Relaxed surfaces of WSe2Mo2S4 (R3m)

Miller indices refer to the conventional cell with roughly a = 3.2 Å, c = 54.5 Å. A slab's termination, or an adsorbate's site, needn't be the most stable one. Unless it was free, the lattice is the bulk crystal's, which may come from another functional.

A (0001) slab (2 Mo, 4 S, 2 Se and 1 W atoms), relaxed in r2SCAN+rVV10 with the first 3 atoms held:
9
Lattice="3.2158 0 0 -1.6079 2.785 0 0 0 30.663" pbc="T T F"
Se 0 1.857 13.649
W 1.608 0.928 15.344
Se 0 1.857 17.041
S 0 0 7.37
Mo 0 1.857 8.912
S 0 0 10.454
S 1.608 0.928 20.208
Mo 0 1.857 21.751
S 1.608 0.928 23.293

A (11-20) slab (16 Mo, 32 S, 16 Se and 8 W atoms), relaxed in r2SCAN+rVV10:
72
Lattice="5.5699 0 0 1.8566 19.0207 0 0 0 25.9953" pbc="T T F"
Se 3.734 1.659 7.05
Se 5.612 17.348 7.051
S 5.572 4.873 7.378
S 5.572 7.972 7.394
S 3.71 11.052 7.393
S 3.707 14.148 7.376
W 5.417 0.002 7.645
Mo 3.92 6.421 7.659
Mo 5.363 12.602 7.66
W 4.54 19.017 8.734
Se 0.997 1.823 8.88
Se 2.853 17.195 8.872
S 2.8 4.836 9.044
Mo 1.027 6.415 8.953
Mo 2.684 12.607 8.953
S 6.482 14.19 9.043
S 2.798 7.995 9.058
S 6.484 11.027 9.056
Se 3.715 1.602 10.468
Se 5.571 17.412 10.465
W 1.948 19.017 10.479
S 5.61 4.896 10.583
Mo 3.716 6.41 10.622
S 5.61 7.923 10.592
S 3.672 11.098 10.59
Mo 5.566 12.611 10.621
S 3.67 14.123 10.583
Se 0.927 1.686 12.176
S 2.818 4.852 12.215
Mo 0.972 6.405 12.21
S 2.815 7.958 12.219
S 6.466 11.061 12.218
Mo 2.74 12.614 12.21
S 6.463 14.167 12.215
Se 2.784 17.327 12.174
W 4.635 19.016 12.191
Se 3.712 1.686 13.819
S 5.603 4.852 13.781
Mo 3.757 6.405 13.786
S 5.6 7.958 13.776
S 3.681 11.061 13.777
Mo 5.525 12.614 13.785
S 3.678 14.167 13.78
Se 5.569 17.327 13.821
W 7.42 19.016 13.804
S 2.826 4.896 15.412
Mo 0.931 6.41 15.373
S 2.825 7.923 15.403
S 6.457 11.098 15.405
Mo 2.781 12.611 15.375
S 6.455 14.123 15.412
Se 0.93 1.602 15.528
Se 2.786 17.412 15.53
W 4.733 19.017 15.516
S 5.583 7.995 16.938
S 3.699 11.027 16.939
S 5.585 4.836 16.951
Mo 3.812 6.415 17.042
Mo 5.469 12.607 17.043
S 3.697 14.19 16.953
Se 3.782 1.823 17.116
Se 5.638 17.195 17.123
W 7.325 19.017 17.261
Mo 1.135 6.421 18.337
Mo 2.578 12.602 18.335
W 2.632 0.002 18.351
S 2.787 4.873 18.617
S 2.787 7.972 18.601
S 6.495 11.052 18.602
S 6.492 14.148 18.619
Se 0.949 1.659 18.946
Se 2.827 17.348 18.944

A (0001) slab (2 Mo, 4 S, 2 Se and 1 W atoms), relaxed in r2SCAN+rVV10 with the first 3 atoms held:
9
Lattice="3.2158 0 0 -1.6079 2.785 0 0 0 30.5934" pbc="T T F"
S 1.608 0.928 13.553
Mo 0 0 15.095
S 1.608 0.928 16.637
S 0 0 7.36
Mo 1.608 0.928 8.901
S 0 0 10.444
Se 0 0 19.841
W 0 1.857 21.537
Se 0 0 23.232

A (0 1 -1 23) slab (12 Mo, 24 S, 12 Se and 6 W atoms), relaxed in r2SCAN+rVV10 with the first 18 atoms held:
54
Lattice="3.2158 0 0 1.6079 28.5949 0 0 0 24.747" pbc="T T F"
S 3.216 3.24 11.075
Se 1.608 21.927 11.117
W 1.608 24.441 11.148
Mo 1.608 14.617 11.285
S 1.608 12.205 11.369
S 1.608 7.372 11.526
Mo 1.608 4.96 11.609
S 3.216 16.336 11.82
Se 3.216 26.263 11.797
S 1.608 1.161 12.927
Se 3.216 19.847 12.97
W 3.216 22.361 13
Mo 3.216 12.538 13.138
S 3.216 10.125 13.221
S 3.216 5.292 13.378
Mo 3.216 2.88 13.462
Se 1.608 24.183 13.65
S 1.608 14.257 13.672
S 1.608 10.651 6.647
Se 1.608 1.827 7.041
S 3.216 7.367 7.336
S 3.216 20.268 7.346
Se 1.608 26.287 7.32
S 1.608 16.354 7.63
W 3.216 0.108 7.658
Mo 1.608 18.665 7.812
Mo 1.608 9.028 7.992
S 1.608 5.28 9.227
Se 3.216 24.089 9.232
W 3.216 26.623 9.279
Mo 3.216 16.654 9.444
S 3.216 14.258 9.518
S 3.216 9.459 9.714
Mo 3.216 6.986 9.781
S 1.608 18.421 10.05
Se 1.608 28.506 10.02
S 1.608 27.672 14.699
Se 1.608 17.572 14.768
W 1.608 20.171 14.876
S 1.608 8.037 15.031
Mo 1.608 10.51 14.966
S 1.608 3.24 15.229
Mo 1.608 0.844 15.303
S 3.216 12.216 15.52
Se 3.216 22.001 15.52
W 3.216 18.045 16.607
Mo 3.216 8.466 16.753
Mo 1.608 27.428 16.936
S 3.216 1.144 17.118
S 1.608 10.126 17.411
Se 1.608 19.763 17.449
S 3.216 25.825 17.403
Se 3.216 16.206 17.982
S 3.216 6.842 18.096

A (0 1 -1 11) slab (20 Mo, 40 S, 20 Se and 10 W atoms), relaxed in r2SCAN+rVV10 with the first 30 atoms held:
90
Lattice="6.4316 0 0 1.6079 21.5885 0 0 0 27.0086" pbc="T T F"
Se 3.216 15.271 11.805
Se 6.432 15.271 11.805
S 3.216 11.579 11.93
S 6.432 11.579 11.93
Mo 1.608 9.78 12.018
Mo 4.824 9.78 12.018
S 3.216 4.375 12.277
S 6.432 4.375 12.277
S 1.608 7.544 12.925
S 4.824 7.544 12.925
Mo 3.216 2.138 13.184
Mo 6.432 2.138 13.184
S 1.608 0.34 13.272
S 4.824 0.34 13.272
W 1.608 16.326 13.425
W 4.824 16.326 13.425
Se 3.216 18.26 13.41
Se 6.432 18.26 13.41
Se 1.608 13.954 14.259
Se 4.824 13.954 14.259
S 1.608 10.261 14.384
S 4.824 10.261 14.384
Mo 3.216 8.463 14.472
Mo 6.432 8.463 14.472
S 1.608 3.058 14.731
S 4.824 3.058 14.731
S 3.216 6.226 15.379
S 6.432 6.226 15.379
Mo 1.608 0.821 15.638
Mo 4.824 0.821 15.638
Se 6.431 19.102 6.682
S 4.824 5.621 6.752
Se 3.215 20.397 7.832
S 1.608 10.187 8.063
S 4.824 10.185 8.063
S 1.608 3.084 8.301
S 4.824 2.813 8.447
Mo 3.432 4.711 8.393
Mo 6.215 4.711 8.393
W 1.414 18.924 8.645
W 5.015 18.925 8.645
Se 1.627 16.603 9.234
Se 4.804 16.603 9.234
S 1.608 12.88 9.458
S 4.824 12.878 9.455
Mo 3.216 11.105 9.575
Mo 6.432 11.104 9.575
S 1.608 5.688 9.699
S 4.824 5.696 10.005
S 3.216 8.871 10.471
S 6.431 8.87 10.471
Mo 1.608 3.459 10.736
S 3.188 1.649 10.833
S 6.459 1.649 10.833
Mo 4.824 3.422 10.767
W 6.431 17.649 10.933
W 3.215 17.683 10.93
Se 1.578 19.678 10.93
Se 4.853 19.678 10.93
S 1.603 20.602 15.715
S 4.829 20.602 15.716
W 3.216 14.937 15.913
W 6.432 14.95 15.922
Se 1.608 16.877 15.91
Se 4.824 16.877 15.91
Se 3.216 12.507 16.722
S 3.216 8.949 16.82
S 6.431 8.949 16.82
Se 6.432 12.527 16.776
Mo 1.608 7.154 16.91
Mo 4.823 7.153 16.911
S 3.231 1.726 17.191
S 6.417 1.725 17.193
S 1.608 4.911 17.826
S 4.824 4.911 17.829
Mo 1.666 21.083 18.034
Mo 4.766 21.086 18.035
S 3.215 19.317 18.058
W 1.615 13.503 18.425
W 4.817 13.503 18.425
Se 3.216 15.43 18.435
Se 6.432 15.477 18.435
S 6.431 19.932 19.12
Mo 3.215 5.931 19.235
Mo 6.433 5.931 19.235
S 1.608 7.672 19.283
S 4.823 7.671 19.284
S 1.609 0.414 19.548
Se 3.216 12.225 19.876
Se 6.432 12.825 20.227

A (0 1 -1 11) slab (20 Mo, 40 S, 20 Se and 10 W atoms), relaxed in r2SCAN+rVV10 with the first 30 atoms held:
90
Lattice="6.4316 0 0 1.6079 21.5885 0 0 0 27.0086" pbc="T T F"
Se 3.216 15.271 11.805
Se 6.432 15.271 11.805
S 3.216 11.579 11.93
S 6.432 11.579 11.93
Mo 1.608 9.78 12.018
Mo 4.824 9.78 12.018
S 3.216 4.375 12.277
S 6.432 4.375 12.277
S 1.608 7.544 12.925
S 4.824 7.544 12.925
Mo 3.216 2.138 13.184
Mo 6.432 2.138 13.184
S 1.608 0.34 13.272
S 4.824 0.34 13.272
W 1.608 16.326 13.425
W 4.824 16.326 13.425
Se 3.216 18.26 13.41
Se 6.432 18.26 13.41
Se 1.608 13.954 14.259
Se 4.824 13.954 14.259
S 1.608 10.261 14.384
S 4.824 10.261 14.384
Mo 3.216 8.463 14.472
Mo 6.432 8.463 14.472
S 1.608 3.058 14.731
S 4.824 3.058 14.731
S 3.216 6.226 15.379
S 6.432 6.226 15.379
Mo 1.608 0.821 15.638
Mo 4.824 0.821 15.638
Se 6.432 19.198 6.672
S 4.824 5.622 6.754
Se 3.216 20.386 7.826
S 1.608 10.183 8.065
S 4.824 10.182 8.065
S 1.608 3.083 8.301
S 4.824 2.813 8.446
Mo 3.432 4.712 8.393
Mo 6.215 4.712 8.393
W 5.032 18.928 8.64
W 7.831 18.928 8.639
Se 1.625 16.608 9.23
Se 4.807 16.608 9.23
S 1.608 12.872 9.457
S 4.824 12.872 9.456
Mo 3.216 11.101 9.577
Mo 6.431 11.099 9.576
S 1.608 5.689 9.7
S 4.824 5.699 10.005
S 3.216 8.867 10.472
S 6.431 8.866 10.473
Mo 1.608 3.46 10.737
S 3.188 1.65 10.833
S 6.459 1.65 10.833
Mo 4.824 3.424 10.763
W 6.432 17.649 10.936
W 3.216 17.681 10.93
Se 1.579 19.676 10.926
Se 4.852 19.676 10.926
S 1.603 20.602 15.712
S 4.828 20.602 15.713
W 3.216 14.938 15.912
W 6.432 14.95 15.922
Se 1.608 16.878 15.91
Se 4.823 16.878 15.91
Se 3.216 12.509 16.721
S 3.216 8.951 16.821
S 6.431 8.951 16.821
Se 6.432 12.525 16.773
Mo 1.608 7.157 16.909
Mo 4.823 7.156 16.909
S 3.23 1.722 17.195
S 6.417 1.722 17.195
S 1.608 4.913 17.821
S 4.824 4.913 17.823
Mo 1.661 21.074 18.029
Mo 4.771 21.075 18.03
S 3.216 19.309 18.069
W 1.61 13.5 18.425
W 4.821 13.5 18.425
Se 3.216 15.424 18.436
Se 6.432 15.476 18.435
S 6.431 19.899 19.11
Mo 3.215 5.931 19.23
Mo 6.432 5.931 19.229
S 1.608 7.672 19.28
S 4.823 7.672 19.28
S 1.608 0.416 19.536
Se 3.216 12.214 19.866
Se 6.432 12.835 20.234
